Relaxed crystal structures

Ag2Zn2O5 (P-3m1), relaxed in r2SCAN:
{"group": "P-3m1", "cell": {"a": 3.351, "c": 10.933}, "sites": [["Ag", "2d", "1/3", "2/3", 0.1174], ["Zn", "2d", "1/3", "2/3", 0.6088], ["O", "1a", 0, 0, 0], ["O", "2d", "1/3", "2/3", 0.4108], ["O", "2d", "1/3", "2/3", 0.7921]]}

Ag2Zn2O5 (P42mc), relaxed in r2SCAN:
{"group": "P4_2mc", "cell": {"a": 6.612, "c": 5.569}, "sites": [["Ag", "4d", 0.2117, 0, 0], ["Zn", "4e", 0.2917, 0.5, 0.1632], ["O", "2b", 0.5, 0.5, 0.4243], ["O", "8f", 0.2131, 0.2246, 0.2476]]}

Ag2Zn2O5 (P2/c), relaxed in r2SCAN:
{"group": "P2/c", "cell": {"a": 13.451, "b": 3.259, "c": 10.831, "beta": 113.27}, "sites": [["Ag", "4g", 0.0534, 0.1149, 0.1422], ["Ag", "4g", 0.4467, 0.6427, 0.589], ["Zn", "4g", 0.2168, 0.0646, 0.4728], ["Zn", "4g", 0.2835, 0.4875, 0.757], ["O", "2e", 0, 0.4617, 0.25], ["O", "2f", 0.5, -0.0106, 0.75], ["O", "4g", 0.2058, 0.0076, 0.2865], ["O", "4g", 0.0915, 0.7918, 0.009], ["O", "4g", 0.2926, 0.573, 0.5802], ["O", "4g", 0.4057, 0.3254, 0.4161]]}

Ag2Zn2O5 (Pna21), relaxed in r2SCAN:
{"group": "Pna2_1", "cell": {"a": 10.614, "b": 3.217, "c": 12.292}, "sites": [["Zn", "4a", 0.2041, 0.2574, 0], ["Zn", "4a", 0.0368, 0.1794, 0.3674], ["Ag", "4a", 0.9909, 0.6827, 0.1353], ["Ag", "4a", 0.2612, 0.5711, 0.2479], ["O", "4a", 0.1648, 0.6781, 0.3874], ["O", "4a", 0.3411, 0.4472, 0.1033], ["O", "4a", 0.1163, 0.2763, 0.189], ["O", "4a", 0.4293, 0.809, 0.2934], ["O", "4a", 0.4127, 0.2574, 0.4916]]}

Ag2Zn2O5 (P1), relaxed in r2SCAN:
{"group": "P1", "cell": {"a": 3.252, "b": 5.594, "c": 45.661, "alpha": 91.55, "beta": 88.68, "gamma": 89.93}, "sites": [["O", "1a", 0.148, 0.148, 0.0017], ["O", "1a", 0.2886, 0.3676, 0.0018], ["Ag", "1a", 0.0045, 0.0279, 0.0446], ["Ag", "1a", 0.3863, 0.5065, 0.0448], ["O", "1a", -0.0757, 0.0275, 0.0907], ["O", "1a", 0.4281, 0.5315, 0.0908], ["Zn", "1a", -0.0773, 0.3663, 0.1041], ["Zn", "1a", 0.4216, 0.8674, 0.1043], ["O", "1a", -0.0915, 0.3765, 0.1473], ["O", "1a", 0.4084, 0.877, 0.1475], ["Zn", "1a", -0.0965, 0.0455, 0.1615], ["Zn", "1a", 0.4036, 0.5452, 0.1614], ["O", "1a", -0.1106, 0.0546, 0.2046], ["O", "1a", 0.3897, 0.5544, 0.2045], ["Zn", "1a", -0.1145, 0.3922, 0.2186], ["Zn", "1a", 0.3851, 0.892, 0.2186], ["O", "1a", -0.1278, 0.402, 0.2617], ["O", "1a", 0.3709, 0.9019, 0.2617], ["Zn", "1a", -0.134, 0.0706, 0.2758], ["Zn", "1a", 0.3673, 0.5706, 0.2758], ["O", "1a", -0.1496, 0.0798, 0.3189], ["O", "1a", 0.355, 0.5798, 0.3189], ["Zn", "1a", -0.149, 0.4173, 0.333], ["Zn", "1a", 0.3459, 0.9174, 0.333], ["O", "1a", -0.1569, 0.4272, 0.376], ["O", "1a", 0.3262, 0.9272, 0.376], ["Zn", "1a", -0.1793, 0.096, 0.3901], ["Zn", "1a", 0.3388, 0.5959, 0.3901], ["O", "1a", -0.2148, 0.1047, 0.4332], ["O", "1a", 0.3463, 0.6047, 0.4331], ["Zn", "1a", -0.1651, 0.439, 0.4478], ["Zn", "1a", 0.2877, 0.939, 0.4478], ["O", "1a", 0.0807, 0.4431, 0.4871], ["O", "1a", 0.0186, 0.9432, 0.4871], ["Ag", "1a", -0.2032, 0.6868, 0.5131], ["Ag", "1a", 0.2857, 0.1868, 0.5131], ["O", "1a", 0.4851, 0.9266, 0.539], ["O", "1a", 0.5808, 0.4265, 0.539], ["Ag", "1a", -0.216, 1.0549, 0.5768], ["Ag", "1a", 0.2581, 0.5548, 0.5768], ["O", "1a", 0.0898, 0.176, 0.6147], ["O", "1a", -0.0715, 0.676, 0.6147], ["Ag", "1a", -0.2496, 0.4042, 0.6406], ["Ag", "1a", 0.2512, 0.9041, 0.6406], ["O", "1a", 0.4128, 0.6326, 0.6667], ["O", "1a", 0.5719, 1.1325, 0.6666], ["Ag", "1a", -0.2692, 0.753, 0.7041], ["Ag", "1a", 0.2284, 0.252, 0.7041], ["O", "1a", 0.0496, 0.8735, 0.7416], ["O", "1a", -0.1114, 0.3724, 0.7416], ["Ag", "1a", -0.2888, 1.1018, 0.7677], ["Ag", "1a", 0.2141, 0.6004, 0.7675], ["O", "1a", 0.368, 0.3264, 0.7938], ["O", "1a", 0.5287, 0.8325, 0.7937], ["Ag", "1a", -0.4198, 0.4482, 0.8343], ["Ag", "1a", 0.0891, 0.9142, 0.8289], ["O", "1a", 0.7247, 0.5598, 0.8775], ["O", "1a", 0.6277, 0.9419, 0.8636], ["O", "1a", 0.67, 0.7873, 0.8859], ["O", "1a", 0.7081, 0.8348, 0.9571], ["O", "1a", 0.7285, 0.7447, 0.9807], ["O", "1a", 0.1836, 0.2008, 0.9183], ["O", "1a", 0.1751, 0.3741, 0.9346]]}

AgO (C2/m), relaxed in r2SCAN:
{"group": "C2/m", "cell": {"a": 6.225, "b": 3.064, "c": 6.096, "beta": 113.51}, "sites": [["Ag", "2a", 0, 0, 0], ["Ag", "2d", 0, 0.5, 0.5], ["O", "4i", 0.8488, 0, 0.2624]]}

Ag2Zn2O5 (P1), relaxed in r2SCAN:
{"group": "P1", "cell": {"a": 3.211, "b": 3.212, "c": 82.643, "alpha": 89.52, "beta": 89.25, "gamma": 90}, "sites": [["Ag", "1a", 0, 0, 0], ["Ag", "1a", 0.006, 0.0137, 0.9324], ["Ag", "1a", 0.2532, 0.5424, 0.6901], ["Ag", "1a", 0.2796, 0.3855, 0.6239], ["Ag", "1a", 0.2982, 0.374, 0.5563], ["Ag", "1a", 0.4484, 0.478, 0.1015], ["Ag", "1a", 0.4788, 0.4924, 0.0338], ["Ag", "1a", 0.4857, 0.5198, 0.8986], ["Ag", "1a", 0.5202, 0.5069, 0.9662], ["Ag", "1a", 0.7663, 0.9155, 0.6577], ["Ag", "1a", 0.789, 0.861, 0.59], ["Ag", "1a", 0.8077, 0.888, 0.5223], ["Ag", "1a", 0.862, 0.0255, 0.8662], ["Ag", "1a", 0.9634, 0.9847, 0.0676], ["Zn", "1a", 0.3165, 0.3949, 0.4916], ["Zn", "1a", 0.3351, 0.4066, 0.4363], ["Zn", "1a", 0.3536, 0.4184, 0.381], ["Zn", "1a", 0.3722, 0.4302, 0.3257], ["Zn", "1a", 0.3909, 0.4421, 0.2704], ["Zn", "1a", 0.4096, 0.454, 0.2151], ["Zn", "1a", 0.4284, 0.4659, 0.1598], ["Zn", "1a", 0.8258, 0.9008, 0.464], ["Zn", "1a", 0.8443, 0.9125, 0.4087], ["Zn", "1a", 0.8629, 0.9243, 0.3534], ["Zn", "1a", 0.8816, 0.9362, 0.2981], ["Zn", "1a", 0.9003, 0.9481, 0.2428], ["Zn", "1a", 0.919, 0.9599, 0.1875], ["Zn", "1a", 0.9377, 0.9718, 0.1322], ["O", "1a", 0.0156, 0.5037, 0.9831], ["O", "1a", 0.0269, 0.5101, 0.9493], ["O", "1a", 0.266, 0.0724, 0.8285], ["O", "1a", 0.2829, 0.0992, 0.814], ["O", "1a", 0.29, 0.1315, 0.7277], ["O", "1a", 0.3139, 0.1102, 0.7422], ["O", "1a", 0.3211, 0.8978, 0.4778], ["O", "1a", 0.3397, 0.9096, 0.4225], ["O", "1a", 0.3583, 0.9214, 0.3672], ["O", "1a", 0.3769, 0.9332, 0.3119], ["O", "1a", 0.3956, 0.9451, 0.2566], ["O", "1a", 0.4143, 0.957, 0.2013], ["O", "1a", 0.4331, 0.9688, 0.146], ["O", "1a", 0.6614, 0.5283, 0.8536], ["O", "1a", 0.7491, 0.7401, 0.7028], ["O", "1a", 0.7586, 0.4133, 0.6744], ["O", "1a", 0.7741, 0.419, 0.6407], ["O", "1a", 0.7854, 0.3562, 0.607], ["O", "1a", 0.7926, 0.3633, 0.5731], ["O", "1a", 0.7959, 0.6068, 0.7854], ["O", "1a", 0.8006, 0.6105, 0.7708], ["O", "1a", 0.8039, 0.3846, 0.5393], ["O", "1a", 0.8119, 0.392, 0.5052], ["O", "1a", 0.8304, 0.4037, 0.4502], ["O", "1a", 0.849, 0.4155, 0.3949], ["O", "1a", 0.8676, 0.4273, 0.3396], ["O", "1a", 0.8862, 0.4391, 0.2843], ["O", "1a", 0.905, 0.451, 0.229], ["O", "1a", 0.9237, 0.4629, 0.1737], ["O", "1a", 0.9425, 0.4747, 0.1186], ["O", "1a", 0.954, 0.4811, 0.0845], ["O", "1a", 0.9728, 0.4883, 0.0508], ["O", "1a", 0.9805, 0.5173, 0.9155], ["O", "1a", 0.9845, 0.4964, 0.0169], ["O", "1a", 0.9899, 0.5223, 0.8819]]}

Ag2Zn2O5 (C2), relaxed in r2SCAN:
{"group": "C2", "cell": {"a": 4.581, "b": 4.58, "c": 82.005, "beta": 90.71}, "sites": [["Ag", "4c", 0.091, 0, 0.5886], ["Ag", "4c", 0.1657, 0.433, 0.6217], ["Ag", "4c", 0.1719, 0.935, 0.6555], ["Ag", "4c", 0.1784, 0.4375, 0.6893], ["Ag", "4c", 0.1865, 0.9384, 0.723], ["Ag", "4c", 0.1948, 0.4393, 0.7569], ["Ag", "4c", 0.2033, 0.9402, 0.7907], ["Zn", "4c", 0.2101, 0.4402, 0.8212], ["Zn", "4c", 0.2163, 0.9402, 0.8487], ["Zn", "4c", 0.2224, 0.4402, 0.8763], ["Zn", "4c", 0.2285, 0.9402, 0.9038], ["Zn", "4c", 0.2347, 0.4402, 0.9313], ["Zn", "4c", 0.2408, 0.9402, 0.9588], ["Zn", "4c", 0.2469, 0.4402, 0.9863], ["O", "2a", 0, 0.1902, 0], ["O", "4c", 0.0061, 0.6902, 0.0275], ["O", "4c", 0.0123, 0.1902, 0.055], ["O", "4c", 0.0184, 0.6902, 0.0825], ["O", "4c", 0.0245, 0.1902, 0.11], ["O", "4c", 0.0307, 0.6902, 0.1375], ["O", "4c", 0.0368, 0.1902, 0.165], ["O", "4c", 0.0429, 0.6902, 0.1923], ["O", "4c", 0.0505, 0.6902, 0.2263], ["O", "4c", 0.0598, 0.6884, 0.26], ["O", "4c", 0.0672, 0.6883, 0.2938], ["O", "4c", 0.0762, 0.6868, 0.3276], ["O", "4c", 0.0799, 0.683, 0.3613], ["O", "4c", 0.0875, 0.682, 0.395], ["O", "4c", 0.227, 0.8117, 0.4431], ["O", "4c", 0.2293, 0.3583, 0.5718], ["O", "4c", 0.2439, 0.302, 0.471], ["O", "4c", 0.2475, 0.299, 0.4857]]}

Ag2Zn2O5 (C2), relaxed in r2SCAN:
{"group": "C2", "cell": {"a": 4.711, "b": 4.713, "c": 10.922, "beta": 87.22}, "sites": [["O", "2a", 0, 0, 0], ["Zn", "4c", 0.7394, 0.2504, 0.0982], ["O", "4c", -0.022, 0.4995, 0.1955], ["Ag", "4c", 0.2342, 0.2686, 0.3176], ["O", "4c", 0.0082, 0.5568, 0.4378]]}

Ag2Zn2O5 (P-4m2), relaxed in r2SCAN:
{"group": "P-4m2", "cell": {"a": 3.329, "c": 87.692}, "sites": [["O", "1a", 0, 0, 0], ["Zn", "2g", 0, 0.5, 0.0123], ["Zn", "2g", 0, 0.5, 0.9632], ["Zn", "2g", 0, 0.5, 0.0613], ["Zn", "2g", 0, 0.5, 0.9142], ["Zn", "2g", 0, 0.5, 0.1102], ["Zn", "2g", 0, 0.5, 0.8653], ["Zn", "2g", 0, 0.5, 0.1592], ["Zn", "2g", 0, 0.5, 0.8163], ["O", "2f", 0.5, 0.5, 0.0245], ["O", "2e", 0, 0, 0.049], ["O", "2f", 0.5, 0.5, 0.0735], ["O", "2e", 0, 0, 0.098], ["O", "2f", 0.5, 0.5, 0.1225], ["O", "2e", 0, 0, 0.147], ["O", "2f", 0.5, 0.5, 0.1715], ["O", "2e", 0, 0, 0.1958], ["Ag", "2g", 0, 0.5, 0.2111], ["O", "2e", 0, 0, 0.2263], ["O", "2e", 0, 0, 0.2418], ["Ag", "2g", 0, 0.5, 0.7432], ["O", "2e", 0, 0, 0.272], ["Ag", "2g", 0, 0.5, 0.2871], ["O", "2e", 0, 0, 0.3022], ["O", "2e", 0, 0, 0.3177], ["Ag", "2g", 0, 0.5, 0.6672], ["O", "2e", 0, 0, 0.348], ["Ag", "2g", 0, 0.5, 0.3631], ["O", "2e", 0, 0, 0.3782], ["O", "2e", 0, 0, 0.3937], ["Ag", "2g", 0, 0.5, 0.5912], ["O", "2e", 0, 0, 0.424], ["Ag", "2g", 0, 0.5, 0.4391], ["O", "2e", 0, 0, 0.4542], ["O", "2e", 0, 0, 0.4697], ["Ag", "2g", 0, 0.5, 0.5152], ["O", "1d", 0, 0, 0.5]]}

Ag2Zn2O5 (Pna21), relaxed in r2SCAN+rVV10:
{"group": "Pna2_1", "cell": {"a": 10.585, "b": 3.187, "c": 12.246}, "sites": [["Zn", "4a", 0.2048, 0.2486, 0], ["Zn", "4a", 0.0369, 0.1707, 0.367], ["Ag", "4a", 0.9911, 0.6714, 0.1341], ["Ag", "4a", 0.2616, 0.572, 0.2471], ["O", "4a", 0.1644, 0.6713, 0.387], ["O", "4a", 0.341, 0.4585, 0.1012], ["O", "4a", 0.1181, 0.2653, 0.1878], ["O", "4a", 0.4289, 0.8218, 0.2924], ["O", "4a", 0.4127, 0.2516, 0.4905]]}

Ag2Zn2O5 (C2), relaxed in r2SCAN+rVV10:
{"group": "C2", "cell": {"a": 4.66, "b": 4.663, "c": 10.865, "beta": 83.55}, "sites": [["O", "2a", 0, 0, 0], ["Zn", "4c", 0.7245, 0.2509, 0.1003], ["O", "4c", -0.0529, 0.499, 0.1998], ["Ag", "4c", 0.2127, 0.2948, 0.3218], ["O", "4c", 0.0176, 0.6301, 0.4369]]}

Ag2Zn2O5 (P21/c), relaxed in r2SCAN:
{"group": "P2_1/c", "cell": {"a": 3.439, "b": 23.871, "c": 5.567, "beta": 105.69}, "sites": [["Ag", "4e", 0.0405, 0.1557, 0.2775], ["Ag", "4e", 0.2533, 0.7062, 0.7645], ["Zn", "4e", 0.1694, 0.0206, 0.309], ["Zn", "4e", 0.4431, 0.0904, 0.8671], ["O", "4e", 0.0035, 0.7282, 0.0436], ["O", "4e", 0.049, 0.0837, 0.0826], ["O", "4e", 0.3311, 0.02, 0.6904], ["O", "4e", 0.4529, 0.6738, 0.4929], ["O", "4e", 0.4794, 0.6348, 0.9395]]}
